Relaxed surfaces of TiSbTe (Immm)

Miller indices refer to the conventional cell with roughly a = 3.8 Å, b = 5.7 Å, c = 13.1 Å. A slab's termination, or an adsorbate's site, needn't be the most stable one. Unless it was free, the lattice is the bulk crystal's, which may come from another functional.

A (011) slab (6 Sb, 6 Te and 6 Ti atoms), relaxed in r2SCAN:
18
Lattice="3.771 0 0 1.8855 7.1158 0 0 0 28.1359" pbc="T T F"
Sb 3.771 0.653 7.346
Te 3.771 4.63 7.289
Ti 1.886 2.854 8.338
Ti 3.771 6.686 9.429
Sb 3.771 1.621 10.043
Te 1.886 4.809 10.403
Te 3.771 6.883 12.56
Sb 3.771 2.841 12.767
Ti 1.886 4.951 13.405
Ti 1.886 1.871 14.731
Sb 3.771 3.981 15.369
Te 1.886 7.054 15.576
Te 1.886 2.012 17.733
Sb 3.771 5.201 18.093
Ti 3.771 0.136 18.707
Ti 1.886 3.968 19.798
Te 3.771 2.192 20.847
Sb 3.771 6.169 20.79

A (010) slab (10 Sb, 10 Te and 10 Ti atoms), relaxed in r2SCAN:
30
Lattice="3.771 0 0 0 13.0453 0 0 0 28.9556" pbc="T T F"
Sb 0 0 7.305
Te 0 3.743 8.739
Te 0 9.302 8.739
Ti 1.886 1.706 8.998
Ti 1.886 11.34 8.998
Sb 1.886 6.523 10.027
Sb 0 0 10.173
Ti 0 4.809 11.535
Ti 0 8.237 11.535
Te 1.886 2.727 11.687
Te 1.886 10.319 11.687
Sb 1.886 6.523 12.855
Sb 0 0 13.074
Ti 1.886 1.682 14.478
Te 0 3.811 14.478
Te 0 9.234 14.478
Ti 1.886 11.363 14.478
Sb 0 0 15.882
Sb 1.886 6.523 16.101
Te 1.886 2.727 17.268
Te 1.886 10.319 17.268
Ti 0 4.809 17.421
Ti 0 8.237 17.421
Sb 0 0 18.782
Sb 1.886 6.523 18.928
Ti 1.886 1.706 19.957
Ti 1.886 11.34 19.957
Te 0 3.743 20.217
Te 0 9.302 20.217
Sb 0 0 21.65
